Relaxed structures from a DFT study of the gas-phase oxidative addition Rh(CH2CHCH2)(CO)2 + SiH2Cl2 → RhH(CH2CHCH2)(SiHCl2)(CO)2

They can include metastable forms and fragments. Learned potentials proposed many of the starting structures.

A free molecule (5 C, 2 Cl, 7 H, 2 O, 1 Rh and 1 Si atoms, singlet), relaxed in ωB97X-D3(BJ):
18
pbc="F F F"
Rh -0.146 0.271 -0.37
C 0.855 -0.517 1.359
H 1.355 -1.487 1.285
H 0.196 -0.425 2.228
C 1.597 0.641 0.932
H 2.541 0.488 0.4
C 1.017 1.904 0.9
H 1.538 2.729 0.409
H 0.23 2.176 1.608
C -1.809 0.591 0.672
O -2.781 0.713 1.241
C -0.709 1.144 -1.989
O -1.026 1.615 -2.971
Cl -1.436 -2.055 -2.872
Si -0.681 -1.887 -0.951
H 0.4 -2.894 -0.887
Cl -2.148 -2.688 0.285
H 1.004 -0.32 -1.278
